Relaxed surfaces of Sc37S7Si30 (Immm)

Miller indices refer to the conventional cell with roughly a = 3.7 Å, b = 3.9 Å, c = 185.5 Å. A slab's termination, or an adsorbate's site, needn't be the most stable one. Unless it was free, the lattice is the bulk crystal's, which may come from another functional.

A (001) slab (7 S, 37 Sc and 30 Si atoms), relaxed in r2SCAN with the first 66 atoms held:
74
Lattice="3.6714 0 0 0 3.9474 0 0 0 105.069" pbc="T T F"
Sc 0 0 12.554
Si 1.836 1.974 13.026
Si 0 1.974 14.661
Sc 1.836 0 15.241
Sc 0 1.974 17.428
Si 1.836 0 18.011
Si 0 0 19.65
Sc 1.836 1.974 20.108
Sc 0 0 22.57
S 1.836 1.974 22.572
Sc 1.836 1.974 25.035
Si 0 0 25.493
Si 1.836 0 27.132
Sc 0 1.974 27.719
Sc 1.836 0 29.898
Si 0 1.974 30.486
Si 1.836 1.974 32.124
Sc 0 0 32.582
S 0 0 35.046
Sc 1.836 1.974 35.046
Sc 0 0 37.51
Si 1.836 1.974 37.968
Si 0 1.974 39.606
Sc 1.836 0 40.194
Sc 0 1.974 42.373
Si 1.836 0 42.96
Si 0 0 44.598
Sc 1.836 1.974 45.056
Sc 0 0 47.522
S 1.836 1.974 47.52
Sc 1.836 1.974 49.984
Si 0 0 50.442
Si 1.836 0 52.081
Sc 0 1.974 52.664
Sc 1.836 0 54.85
Si 0 1.974 55.43
Si 1.836 1.974 57.066
Sc 0 0 57.538
S 0 0 60.028
Sc 1.836 1.974 59.999
Sc 0 0 62.641
Si 1.836 1.974 62.642
S 0 0 65.256
Sc 1.836 1.974 65.284
Sc 0 0 67.746
Si 1.836 1.974 68.217
Si 0 1.974 69.854
Sc 1.836 0 70.432
Sc 0 1.974 72.625
Si 1.836 0 73.207
Si 0 0 74.802
Sc 1.836 1.974 75.388
Sc 0 0 77.576
Si 1.836 1.974 78.162
Si 0 1.974 79.756
Sc 1.836 0 80.345
Sc 0 1.974 82.53
Si 1.836 0 83.119
Si 0 0 84.713
Sc 1.836 1.974 85.299
Sc 0 0 87.486
Si 1.836 1.974 88.073
Si 0 1.974 89.668
Sc 1.836 0 90.249
Sc 0 1.974 92.442
Si 1.836 0 93.02
Si 1.836 1.974 7.329
Sc 0 0 7.541
S 0 0 10.075
Sc 1.836 1.974 10.071
Si 0 0 94.646
Sc 1.836 1.974 95.182
Sc 0 0 97.319
S 1.836 1.974 97.783

A (001) slab (7 S, 37 Sc and 30 Si atoms), relaxed in r2SCAN with the first 66 atoms held:
74
Lattice="3.6714 0 0 0 3.9474 0 0 0 105.2211" pbc="T T F"
Sc 0 1.974 12.329
Si 1.836 0 12.911
Si 0 0 14.506
Sc 1.836 1.974 15.092
Sc 0 0 17.28
Si 1.836 1.974 17.866
Si 0 1.974 19.46
Sc 1.836 0 20.049
Sc 0 1.974 22.234
Si 1.836 0 22.823
Si 0 0 24.417
Sc 1.836 1.974 25.003
Sc 0 0 27.19
Si 1.836 1.974 27.777
Si 0 1.974 29.372
Sc 1.836 0 29.953
Sc 0 1.974 32.146
Si 1.836 0 32.724
Si 0 0 34.361
Sc 1.836 1.974 34.833
Sc 0 0 37.295
S 1.836 1.974 37.323
Si 0 0 39.937
Sc 1.836 1.974 39.937
Sc 0 0 42.58
S 1.836 1.974 42.551
Sc 1.836 1.974 45.041
Si 0 0 45.513
Si 1.836 0 47.148
Sc 0 1.974 47.728
Sc 1.836 0 49.914
Si 0 1.974 50.497
Si 1.836 1.974 52.137
Sc 0 0 52.595
S 0 0 55.059
Sc 1.836 1.974 55.057
Sc 0 0 57.522
Si 1.836 1.974 57.98
Si 0 1.974 59.619
Sc 1.836 0 60.206
Sc 0 1.974 62.385
Si 1.836 0 62.972
Si 0 0 64.611
Sc 1.836 1.974 65.069
Sc 0 0 67.533
S 1.836 1.974 67.533
Sc 1.836 1.974 69.997
Si 0 0 70.455
Si 1.836 0 72.093
Sc 0 1.974 72.681
Sc 1.836 0 74.86
Si 0 1.974 75.447
Si 1.836 1.974 77.085
Sc 0 0 77.543
S 0 0 80.007
Sc 1.836 1.974 80.009
Sc 0 0 82.471
Si 1.836 1.974 82.929
Si 0 1.974 84.568
Sc 1.836 0 85.151
Sc 0 1.974 87.337
Si 1.836 0 87.917
Si 0 0 89.552
Sc 1.836 1.974 90.025
Sc 0 0 92.486
S 1.836 1.974 92.515
Sc 0 0 7.489
Si 1.836 1.974 7.901
Si 0 1.974 9.551
Sc 1.836 0 10.128
Si 0 0 95.12
Sc 1.836 1.974 95.152
Sc 0 0 97.639
S 1.836 1.974 97.954

A (110) slab (28 S, 148 Sc and 120 Si atoms), relaxed in r2SCAN with the first 148 atoms held:
296
Lattice="5.3909 0 0 -2.6954 92.7829 0 0 0 24.3093" pbc="T T F"
Sc 0 0 10.138
S 2.695 0 10.138
Sc 2.695 2.464 10.138
Si 0 2.922 10.138
Si 2.695 9.552 10.138
Sc 0 10.011 10.138
S 0 12.474 10.138
Sc 2.695 12.476 10.138
Sc 0 14.938 10.138
Si 2.695 15.396 10.138
Si 0 22.02 10.138
Sc 2.695 22.492 10.138
Sc 0 24.953 10.138
S 2.695 24.982 10.138
Si 0 27.596 10.138
Sc 2.695 27.596 10.138
Sc 0 30.238 10.138
S 2.695 30.21 10.138
Sc 2.695 32.7 10.138
Si 0 33.171 10.138
Si 2.695 39.756 10.138
Sc 0 40.342 10.138
Sc 2.695 42.53 10.138
Si 0 43.116 10.138
Si 2.695 49.667 10.138
Sc 0 50.253 10.138
Sc 2.695 52.44 10.138
Si 0 53.027 10.138
Si 2.695 59.612 10.138
Sc 0 60.083 10.138
Sc 2.695 62.545 10.138
S 0 62.573 10.138
Sc 0 65.187 10.138
Si 2.695 65.187 10.138
S 0 67.801 10.138
Sc 2.695 67.83 10.138
Sc 0 70.291 10.138
Si 2.695 70.763 10.138
Si 0 77.387 10.138
Sc 2.695 77.845 10.138
Sc 0 80.307 10.138
S 2.695 80.309 10.138
Sc 2.695 82.772 10.138
Si 0 83.23 10.138
Si 2.695 89.861 10.138
Sc 0 90.319 10.138
Si 4.141 4.56 11.483
Sc 1.445 5.148 11.483
Sc 4.141 7.327 11.483
Si 1.445 7.914 11.483
Si 1.445 17.035 11.483
Sc 4.141 17.618 11.483
Sc 1.445 19.805 11.483
Si 4.141 20.384 11.483
Si 4.141 34.809 11.483
Sc 1.445 35.386 11.483
Sc 4.141 37.579 11.483
Si 1.445 38.161 11.483
Si -1.25 44.71 11.483
Sc 1.445 45.299 11.483
Sc -1.25 47.484 11.483
Si 1.445 48.073 11.483
Si -1.25 54.622 11.483
Sc 1.445 55.203 11.483
Sc -1.25 57.397 11.483
Si 1.445 57.974 11.483
Si 1.445 72.399 11.483
Sc -1.25 72.978 11.483
Sc 1.445 75.165 11.483
Si -1.25 75.748 11.483
Si -1.25 84.869 11.483
Sc 1.445 85.456 11.483
Sc -1.25 87.635 11.483
Si 1.445 88.223 11.483
S 0.195 0 12.827
Sc 2.89 0 12.827
Sc 0.195 2.464 12.827
Si 2.89 2.922 12.827
Si 0.195 9.552 12.827
Sc 2.89 10.011 12.827
Sc 0.195 12.476 12.827
S 2.89 12.474 12.827
Sc 2.89 14.938 12.827
Si 0.195 15.396 12.827
Si 2.89 22.02 12.827
Sc 0.195 22.492 12.827
S 0.195 24.982 12.827
Sc 2.89 24.953 12.827
Sc 0.195 27.596 12.827
Si 2.89 27.596 12.827
S 0.195 30.21 12.827
Sc 2.89 30.238 12.827
Sc 0.195 32.7 12.827
Si 2.89 33.171 12.827
Si 0.195 39.756 12.827
Sc 2.89 40.342 12.827
Sc 0.195 42.53 12.827
Si 2.89 43.116 12.827
Si 0.195 49.667 12.827
Sc 2.89 50.253 12.827
Sc 0.195 52.44 12.827
Si 2.89 53.027 12.827
Si 0.195 59.612 12.827
Sc 2.89 60.083 12.827
Sc 0.195 62.545 12.827
S 2.89 62.573 12.827
Si 0.195 65.187 12.827
Sc 2.89 65.187 12.827
Sc 0.195 67.83 12.827
S 2.89 67.801 12.827
Sc 2.89 70.291 12.827
Si 0.195 70.763 12.827
Si 2.89 77.387 12.827
Sc 0.195 77.845 12.827
S 0.195 80.309 12.827
Sc 2.89 80.307 12.827
Sc 0.195 82.772 12.827
Si 2.89 83.23 12.827
Si 0.195 89.861 12.827
Sc -2.5 90.319 12.827
Si 1.64 4.56 14.171
Sc 4.336 5.148 14.171
Sc 1.64 7.327 14.171
Si 4.336 7.914 14.171
Si 4.336 17.035 14.171
Sc 1.64 17.618 14.171
Sc 4.336 19.805 14.171
Si 1.64 20.384 14.171
Si 1.64 34.809 14.171
Sc 4.336 35.386 14.171
Sc 1.64 37.579 14.171
Si -1.055 38.161 14.171
Si 1.64 44.71 14.171
Sc -1.055 45.299 14.171
Sc 1.64 47.484 14.171
Si -1.055 48.073 14.171
Si 1.64 54.622 14.171
Sc -1.055 55.203 14.171
Sc 1.64 57.397 14.171
Si -1.055 57.974 14.171
Si -1.055 72.399 14.171
Sc 1.64 72.978 14.171
Sc -1.055 75.165 14.171
Si 1.64 75.748 14.171
Si 1.64 84.869 14.171
Sc -1.055 85.456 14.171
Sc 1.64 87.635 14.171
Si -1.055 88.223 14.171
Si 2.629 27.595 7.257
Si -0.067 65.188 7.257
S 5.23 0 7.413
Si 2.581 2.926 7.406
Si -0.114 9.548 7.406
S 2.535 12.473 7.413
Si -0.111 15.398 7.406
Si 2.612 21.998 7.405
S -0.088 24.979 7.433
S -0.087 30.211 7.434
Si 2.611 33.19 7.406
Si -0.112 39.697 7.399
Si 2.579 43.175 7.399
Si -0.116 49.608 7.399
Si 2.583 53.086 7.399
Si -0.084 59.593 7.406
S 2.608 62.572 7.434
S 2.607 67.804 7.433
Si -0.083 70.785 7.405
Si 2.584 77.385 7.406
S -0.16 80.31 7.413
Si 2.581 83.235 7.406
Si -0.115 89.857 7.406
Sc 5.23 2.459 7.502
Sc 2.535 10.015 7.502
Sc 2.538 14.932 7.501
Sc -0.122 22.514 7.498
Sc -0.124 32.676 7.497
Sc 2.526 40.404 7.542
Sc -0.174 42.469 7.542
Sc 2.522 50.314 7.542
Sc -0.169 52.379 7.542
Sc 2.572 60.107 7.497
Sc 2.573 70.269 7.498
Sc -0.157 77.851 7.501
Sc -0.16 82.768 7.502
Sc 2.535 90.324 7.502
Sc 2.595 24.966 7.607
Sc -0.066 27.595 7.554
Sc 2.596 30.225 7.607
Sc -0.099 62.558 7.607
Sc 2.629 65.188 7.554
Sc -0.1 67.817 7.607
Sc 2.507 0 7.653
Sc -0.188 12.474 7.653
Sc 2.507 80.309 7.653
Si 1.219 4.527 8.644
Si 3.914 7.948 8.644
Si 3.919 16.999 8.643
Si 1.233 20.415 8.642
Si 1.233 34.772 8.647
Si 3.903 38.19 8.636
Si 1.203 44.681 8.641
Si 3.898 48.102 8.641
Si 1.208 54.593 8.636
Si -1.463 58.011 8.647
Si -1.462 72.368 8.642
Si 1.224 75.784 8.643
Si 1.219 84.835 8.644
Si -1.477 88.256 8.644
Sc 3.892 5.133 8.83
Sc 1.196 7.341 8.83
Sc 1.204 17.606 8.828
Sc 3.906 19.816 8.829
Sc 3.905 35.376 8.826
Sc 1.201 37.591 8.824
Sc 3.891 45.281 8.821
Sc 1.195 47.502 8.821
Sc -1.494 55.192 8.824
Sc 1.21 57.407 8.826
Sc 1.21 72.967 8.829
Sc -1.492 75.177 8.828
Sc -1.499 85.442 8.83
Sc 1.196 87.65 8.83
Sc 0.412 0 15.338
Sc 3.107 12.474 15.338
Sc 0.412 80.309 15.338
Sc 0.319 24.993 15.369
Sc 2.977 27.595 15.41
Sc 0.318 30.197 15.37
Sc 3.013 62.586 15.37
Sc 0.282 65.188 15.41
Sc 3.014 67.79 15.369
Sc 3.108 2.476 15.486
Sc 0.412 9.998 15.486
Sc 0.41 14.949 15.486
Sc 3.078 22.49 15.498
S 3.004 24.98 15.529
S 3.003 30.21 15.529
Sc 3.077 32.699 15.496
Sc 0.443 40.327 15.491
Sc 3.142 42.544 15.488
Sc 0.447 50.239 15.488
Sc 3.139 52.456 15.491
Sc 0.381 60.084 15.496
S 0.308 62.573 15.529
S 0.309 67.803 15.529
Sc 0.383 70.293 15.498
Sc 3.105 77.833 15.486
Sc -2.283 82.785 15.486
Sc 0.412 90.307 15.486
S 3.081 0 15.558
S 0.386 12.474 15.558
S -2.309 80.309 15.558
Si 0.414 2.935 15.671
Si 3.11 9.539 15.671
Si 3.108 15.41 15.67
Si 0.392 21.991 15.666
Si 0.283 27.595 15.716
Si 0.391 33.196 15.663
Si 3.13 39.72 15.67
Si 0.438 43.145 15.67
Si 3.133 49.638 15.67
Si 0.435 53.063 15.67
Si 3.086 59.587 15.663
Si 2.978 65.188 15.716
Si 3.087 70.792 15.666
Si 0.412 77.373 15.67
Si 0.414 83.244 15.671
Si -2.281 89.848 15.671
Sc 1.806 5.205 16.763
Sc 4.502 7.269 16.763
Sc 4.495 17.677 16.763
Sc 1.794 19.741 16.763
Sc 1.79 35.441 16.765
Sc -0.887 37.506 16.766
Sc 1.814 45.357 16.769
Sc -0.882 47.426 16.769
Sc 1.809 55.277 16.766
Sc -0.905 57.342 16.765
Sc -0.902 73.042 16.763
Sc 1.799 75.106 16.763
Sc 1.806 85.514 16.763
Sc -0.889 87.578 16.763
Si 4.458 4.49 16.917
Si 1.762 7.984 16.917
Si 1.757 16.961 16.918
Si 4.44 20.452 16.92
Si -0.953 34.729 16.919
Si 1.752 38.214 16.912
Si -0.938 44.654 16.909
Si 1.757 48.129 16.909
Si -0.943 54.569 16.912
Si 1.742 58.054 16.919
Si 1.745 72.331 16.92
Si -0.938 75.822 16.918
Si -0.933 84.799 16.917
Si 1.762 88.293 16.917

A (101) slab (21 S, 111 Sc and 90 Si atoms), relaxed in r2SCAN with the first 82 atoms held:
222
Lattice="3.9474 0 0 -1.9737 92.8011 0 0 0 25.8543" pbc="T T F"
Si 0 4.451 10.906
Sc 0 7.216 10.961
Si 1.974 9.442 11.005
Sc 1.974 12.365 11.063
Si 1.974 15.284 11.121
Sc 0 17.506 11.165
Si 0 20.271 11.219
Sc 1.974 22.379 11.261
S 1.974 24.868 11.31
Sc 1.974 27.481 11.362
S 1.974 30.095 11.414
Sc 1.974 32.585 11.463
Si 0 34.693 11.505
Sc 0 37.463 11.56
Si 1.974 39.639 11.603
Sc 1.974 42.413 11.657
Si 0 44.592 11.701
Sc 0 47.366 11.755
Si 1.974 49.549 11.799
Sc 1.974 52.321 11.853
Si 0 54.502 11.897
Sc 0 57.276 11.952
Si 1.974 59.491 11.995
Sc 1.974 62.424 12.053
Si 1.974 65.065 12.106
Sc 1.974 67.708 12.158
Si 1.974 70.641 12.216
Sc 0 72.855 12.26
Si 0 75.624 12.315
Sc 1.974 77.721 12.356
S 1.974 80.184 12.405
Sc 1.974 82.647 12.453
Si 0 84.743 12.495
Sc 0 87.509 12.55
Si 1.974 89.734 12.594
Si 0 2.776 12.709
Sc 1.974 92.656 12.651
Sc 1.974 5.002 12.753
Si 1.974 7.767 12.808
Sc 0 9.863 12.85
S 0 12.327 12.898
Sc 0 14.79 12.947
Si 1.974 16.887 12.988
Sc 1.974 19.655 13.043
Si 0 21.87 13.087
Sc 0 24.803 13.145
Si 0 27.445 13.197
Sc 0 30.087 13.25
Si 0 33.02 13.308
Sc 1.974 35.234 13.351
Si 1.974 38.008 13.406
Sc 0 40.189 13.45
Si 0 42.962 13.504
Sc 1.974 45.145 13.548
Si 1.974 47.918 13.602
Sc 0 50.098 13.646
Si 0 52.872 13.7
Sc 1.974 55.047 13.743
Si 1.974 57.818 13.798
Sc 0 59.926 13.84
S 0 62.416 13.889
Sc 0 65.029 13.941
S 0 67.643 13.993
Sc 0 70.132 14.042
Si 1.974 72.239 14.084
Sc 1.974 75.005 14.138
Si 0 77.227 14.182
Sc 0 80.146 14.24
Si 0 83.069 14.298
Sc 1.974 85.294 14.342
Si 1.974 88.06 14.397
Sc 0 90.156 14.438
Sc 1.974 2.282 14.536
S 0 92.62 14.487
Si 0 4.378 14.577
Sc 0 7.144 14.632
Si 1.974 9.369 14.676
Sc 1.974 12.292 14.734
Si 1.974 15.211 14.791
Sc 0 17.433 14.835
Si 0 20.199 14.89
Sc 1.974 22.306 14.932
Si 1.974 15.799 7.304
Sc 0 17.655 7.513
Si 0 20.561 7.452
Sc 1.974 22.451 7.574
S 1.974 24.98 7.623
S 1.974 30.162 7.722
Si 0 34.605 7.726
Sc 1.974 32.699 7.767
Si 1.974 39.544 7.808
Sc 1.974 27.565 7.908
Sc 0 37.567 7.893
Si 0 44.488 7.903
Sc 1.974 42.508 7.993
Si 1.974 49.439 8.002
Sc 0 47.457 8.091
Si 0 54.392 8.094
Sc 1.974 52.41 8.186
Si 1.974 59.389 8.202
Si 1.974 65.139 8.157
Sc 0 57.376 8.266
Si 1.974 70.876 8.433
Si 0 75.844 8.549
Sc 1.974 62.522 8.633
Sc 0 72.879 8.569
Sc 1.974 67.735 8.738
Sc 1.974 77.742 8.66
Si 0 84.687 8.725
S 1.974 80.262 8.753
Sc 1.974 82.786 8.758
Si 1.974 89.683 8.814
Sc 0 87.66 8.86
Si 0 3.02 8.961
Sc 1.974 5.018 9.098
Si 1.974 7.979 9.091
Sc 0 14.846 9.092
Sc 0 9.852 9.17
S 0 12.34 9.32
Si 1.974 16.979 9.322
Sc 1.974 19.777 9.338
Sc 1.974 92.723 9.335
Si 0 21.942 9.387
Sc 0 24.867 9.397
Si 0 27.53 9.52
Sc 0 30.197 9.496
Si 0 33.123 9.598
Sc 1.974 35.305 9.628
Si 1.974 38.111 9.692
Sc 0 40.247 9.724
Si 0 43.064 9.792
Sc 1.974 45.197 9.823
Si 1.974 48.016 9.89
Sc 0 50.15 9.921
Si 0 52.973 9.987
Sc 1.974 55.108 10.005
Si 1.974 57.902 10.072
Sc 0 59.966 10.107
S 0 62.485 10.235
Sc 0 65.1 10.221
S 0 67.712 10.338
Sc 0 70.231 10.314
Si 1.974 72.297 10.356
Sc 1.974 75.077 10.411
Si 0 77.274 10.472
Sc 0 80.225 10.51
Si 0 83.175 10.587
Sc 1.974 85.377 10.615
Si 1.974 88.16 10.668
Sc 0 90.21 10.737
Sc 1.974 2.385 10.838
S 0 92.696 10.874
S 1.974 24.815 14.958
Sc 1.974 27.417 15.08
S 1.974 30.029 15.069
Sc 1.974 32.547 15.196
Si 0 34.61 15.231
Sc 0 37.404 15.298
Si 1.974 39.537 15.316
Sc 1.974 42.361 15.382
Si 0 44.495 15.412
Sc 0 47.315 15.48
Si 1.974 49.448 15.511
Sc 1.974 52.265 15.579
Si 0 54.401 15.611
Sc 0 57.209 15.677
Si 1.974 59.392 15.704
Sc 1.974 62.323 15.807
Si 1.974 64.994 15.785
Sc 1.974 67.661 15.914
Si 1.974 70.601 15.928
Sc 0 72.786 15.998
Si 0 75.57 16.045
S 1.974 80.11 16.018
Sc 1.974 77.621 16.058
Sc 1.974 82.594 16.155
Si 0 84.644 16.224
Sc 0 87.425 16.275
Si 1.974 89.627 16.304
Si 0 2.72 16.418
Sc 1.974 92.574 16.38
Sc 1.974 4.905 16.474
Si 1.974 7.668 16.512
Sc 0 9.728 16.509
S 0 12.262 16.554
Sc 0 14.801 16.642
Sc 0 24.77 16.557
Si 1.974 16.692 16.696
Sc 1.974 19.646 16.683
Sc 0 29.989 16.671
Si 0 21.639 16.817
Sc 1.974 35.135 17.037
Si 0 27.37 17.146
Si 0 33.123 17.101
Sc 0 40.102 17.117
Si 1.974 38.119 17.209
Sc 1.974 45.054 17.211
Si 0 43.072 17.301
Sc 0 50.004 17.31
Si 1.974 48.023 17.4
Sc 1.974 54.947 17.41
Sc 0 64.963 17.396
Si 0 52.969 17.496
Sc 0 59.82 17.534
Si 1.974 57.912 17.578
S 0 62.36 17.58
Sc 0 80.079 17.558
S 0 67.558 17.683
Sc 0 70.099 17.741
Sc 1.974 74.999 17.831
Si 1.974 72.005 17.862
Si 0 77.018 17.959
Sc 1.974 85.143 18.032
Sc 1.974 11.811 18.056
Si 0 83.121 18.078
Sc 0 90.012 18.133
S 0 92.534 18.138
Sc 1.974 2.25 18.231
Si 1.974 88.113 18.166
Si 0 4.144 18.344
Sc 0 7.075 18.29
Si 1.974 9.083 18.432

A (103) slab (21 S, 111 Sc and 90 Si atoms), relaxed in r2SCAN with the first 93 atoms held:
222
Lattice="3.9474 0 0 -1.9737 92.9462 0 0 0 27.7354" pbc="T T F"
Sc 1.974 54.671 11.641
Si 0 84.393 11.566
S 1.974 24.394 11.683
Sc 0 87.155 11.73
Sc 1.974 27.003 11.838
Si 1.974 57.437 11.805
Sc 0 59.542 11.93
Si 1.974 89.377 11.862
S 1.974 29.613 11.993
Sc 1.974 92.294 12.035
Sc 1.974 32.099 12.14
S 0 62.028 12.078
Si 0 2.264 12.208
Sc 0 64.638 12.233
Sc 1.974 4.486 12.34
Si 0 34.204 12.265
Sc 0 36.97 12.429
S 0 67.247 12.388
Si 1.974 7.248 12.504
Sc 0 69.733 12.535
Sc 0 9.34 12.628
Si 1.974 39.142 12.558
Sc 1.974 41.912 12.723
Si 1.974 71.836 12.66
S 0 11.8 12.774
Sc 1.974 74.597 12.824
Sc 0 14.259 12.92
Si 0 44.088 12.852
Si 1.974 16.353 13.045
Sc 0 46.857 13.016
Si 0 76.816 12.956
Si 1.974 49.036 13.146
Sc 0 79.731 13.128
Sc 1.974 19.117 13.209
Si 0 21.328 13.34
Sc 1.974 51.805 13.31
Si 0 82.649 13.302
Si 0 53.982 13.439
Sc 1.974 84.871 13.434
Sc 0 24.257 13.514
Sc 0 56.752 13.604
Si 1.974 87.633 13.598
Si 0 26.895 13.67
Si 1.974 58.963 13.735
Sc 0 89.725 13.722
Sc 0 29.533 13.827
Sc 1.974 61.891 13.909
S 0 92.185 13.868
Sc 1.974 1.698 14.014
Si 0 32.46 14.001
Si 0 3.791 14.138
Sc 1.974 34.672 14.132
Si 1.974 64.529 14.065
Sc 1.974 67.167 14.222
Sc 0 6.552 14.302
Si 1.974 37.442 14.296
Si 1.974 8.774 14.434
Sc 0 39.619 14.426
Si 1.974 70.095 14.396
Sc 0 72.306 14.527
Sc 1.974 11.693 14.607
Si 0 42.387 14.59
Sc 1.974 44.567 14.719
Si 0 75.071 14.691
Si 1.974 14.607 14.78
Sc 1.974 77.164 14.815
Sc 0 16.826 14.912
Si 1.974 47.336 14.884
Sc 0 49.512 15.013
S 1.974 79.624 14.961
Si 0 19.587 15.076
Sc 1.974 82.083 15.107
Sc 1.974 21.691 15.2
Si 0 52.281 15.177
Si 0 84.176 15.231
S 1.974 24.177 15.348
Sc 1.974 54.454 15.306
Sc 0 86.937 15.395
Sc 1.974 26.786 15.503
Si 1.974 57.22 15.47
Si 1.974 89.159 15.527
Sc 0 59.325 15.595
S 1.974 29.395 15.658
S 0 61.811 15.743
Sc 1.974 92.076 15.7
Sc 1.974 31.881 15.805
Si 0 2.047 15.873
Si 0 33.986 15.93
Sc 0 64.42 15.898
Sc 1.974 4.269 16.005
Sc 0 36.752 16.094
S 0 67.029 16.052
Si 1.974 7.03 16.169
Si 1.974 15.533 7.291
Sc 0 17.378 7.58
Si 0 20.269 7.66
Sc 1.974 22.148 7.856
S 1.974 24.669 8.001
S 1.974 29.834 8.309
Sc 1.974 27.234 8.39
Sc 1.974 32.366 8.45
Si 0 2.686 8.466
Si 0 34.271 8.485
Sc 1.974 4.681 8.682
Sc 1.974 92.892 8.733
Si 1.974 7.603 8.754
Sc 0 37.222 8.768
Si 1.974 39.2 8.762
Sc 0 9.478 8.928
Sc 0 14.495 9.026
Sc 1.974 42.154 9.064
Si 0 44.138 9.054
S 0 11.966 9.16
Si 1.974 49.088 9.349
Si 1.974 16.627 9.36
Sc 0 47.101 9.358
Sc 1.974 19.411 9.515
Si 0 21.569 9.649
Si 0 83.078 9.57
Sc 1.974 52.063 9.658
Si 0 54.052 9.666
Sc 0 24.48 9.769
Sc 0 80.339 9.827
Sc 1.974 85.073 9.816
Si 1.974 87.977 9.9
Si 0 27.132 10
Sc 0 57.015 9.967
Si 1.974 59.013 9.995
Sc 0 89.862 10.03
Sc 0 29.797 10.085
Si 1.974 64.763 10.139
S 0 92.391 10.218
Si 0 32.716 10.299
Sc 1.974 1.97 10.363
Si 0 4.027 10.44
Sc 1.974 34.892 10.416
Sc 1.974 62.127 10.49
Sc 0 6.775 10.596
Si 1.974 37.693 10.588
Si 1.974 8.95 10.733
Sc 0 39.826 10.707
Si 1.974 70.475 10.677
Sc 1.974 67.343 10.8
Sc 1.974 11.929 10.875
Si 0 42.638 10.884
Sc 0 72.459 10.89
Si 1.974 14.847 11.041
Sc 1.974 44.769 11
Si 0 75.41 10.996
Sc 1.974 77.295 11.122
Sc 0 17.074 11.24
Si 1.974 47.585 11.177
Sc 0 49.718 11.294
S 1.974 79.824 11.312
Si 0 19.832 11.419
Sc 1.974 21.929 11.541
Si 0 52.537 11.477
Sc 1.974 82.351 11.46
Sc 0 69.493 16.194
Sc 0 9.076 16.277
Si 1.974 38.886 16.259
Si 1.974 71.59 16.317
S 0 11.599 16.425
Sc 1.974 41.705 16.441
Sc 1.974 74.346 16.495
Sc 0 14.128 16.613
Si 0 43.839 16.558
Si 1.974 16.014 16.74
Sc 0 46.654 16.736
Si 0 76.572 16.694
Sc 1.974 18.965 16.846
Sc 0 24.081 16.936
Si 1.974 48.786 16.852
Sc 0 79.488 16.857
Sc 1.974 51.598 17.028
Si 0 82.452 16.991
Si 0 20.948 17.058
Si 0 53.731 17.147
Sc 1.974 84.627 17.114
Sc 0 29.296 17.246
Sc 0 56.531 17.319
Si 1.974 87.404 17.258
Si 1.974 58.707 17.437
S 0 92.034 17.442
Si 0 26.66 17.596
Sc 0 89.526 17.565
Sc 1.974 1.565 17.691
Si 0 32.411 17.741
Sc 1.974 61.626 17.651
Si 1.974 64.291 17.735
Si 0 3.429 17.845
Sc 1.974 34.409 17.769
Sc 0 6.349 17.928
Sc 1.974 11.084 17.908
Sc 1.974 66.942 17.966
Si 1.974 37.372 18.07
Sc 0 39.36 18.078
Si 1.974 69.852 18.086
Si 1.974 8.341 18.165
Sc 0 72.009 18.221
Si 0 42.336 18.386
Sc 1.974 44.323 18.378
Si 0 74.791 18.375
S 1.974 79.442 18.573
Si 1.974 47.286 18.682
Sc 0 49.269 18.671
Sc 1.974 76.918 18.709
Sc 1.974 81.923 18.794
Si 0 52.223 18.973
Sc 1.974 54.202 18.967
Si 0 83.786 18.967
Sc 0 86.667 19.047
Si 1.974 57.152 19.25
Sc 0 59.057 19.286
Sc 0 64.188 19.345
Si 1.974 88.511 19.318
S 0 61.589 19.426
S 0 66.753 19.734
Sc 0 69.273 19.88
Si 1.974 71.15 20.076
Sc 1.974 74.039 20.157
Si 0 75.883 20.445
